Relaxed crystal structures

Rb3YO3 (C2/m), relaxed in r2SCAN:
{"group": "C2/m", "cell": {"a": 7.675, "b": 12.266, "c": 7.198, "beta": 98.92}, "sites": [["Rb", "4g", 0, 0.2052, 0], ["Rb", "4h", 0, 0.2581, 0.5], ["Rb", "4i", 0.3596, 0, 0.138], ["Y", "4i", 0.1806, 0, 0.6482], ["O", "4i", 0.1008, 0, 0.3413], ["O", "8j", 0.1891, 0.36, 0.2322]]}

Rb2LiYI6 (Fm-3m), relaxed in r2SCAN:
{"group": "Fm-3m", "cell": {"a": 11.939}, "sites": [["Rb", "8c", 0.25, 0.25, 0.25], ["Li", "4a", 0, 0, 0], ["Y", "4b", 0.5, 0.5, 0.5], ["I", "24e", 0.2482, 0, 0]]}

Cs2RbYBr6 (Fm-3m), relaxed in r2SCAN:
{"group": "Fm-3m", "cell": {"a": 12.006}, "sites": [["Cs", "8c", 0.25, 0.25, 0.25], ["Rb", "4a", 0, 0, 0], ["Y", "4b", 0.5, 0.5, 0.5], ["Br", "24e", 0.2685, 0, 0]]}

Rb2NaYCl6 (Fm-3m), relaxed in r2SCAN:
{"group": "Fm-3m", "cell": {"a": 10.637}, "sites": [["Rb", "8c", 0.25, 0.25, 0.25], ["Na", "4a", 0, 0, 0], ["Y", "4b", 0.5, 0.5, 0.5], ["Cl", "24e", 0.254, 0, 0]]}

Cs2RbYCl6 (Fm-3m), relaxed in r2SCAN:
{"group": "Fm-3m", "cell": {"a": 11.426}, "sites": [["Cs", "8c", 0.25, 0.25, 0.25], ["Rb", "4a", 0, 0, 0], ["Y", "4b", 0.5, 0.5, 0.5], ["Cl", "24e", 0.2703, 0, 0]]}
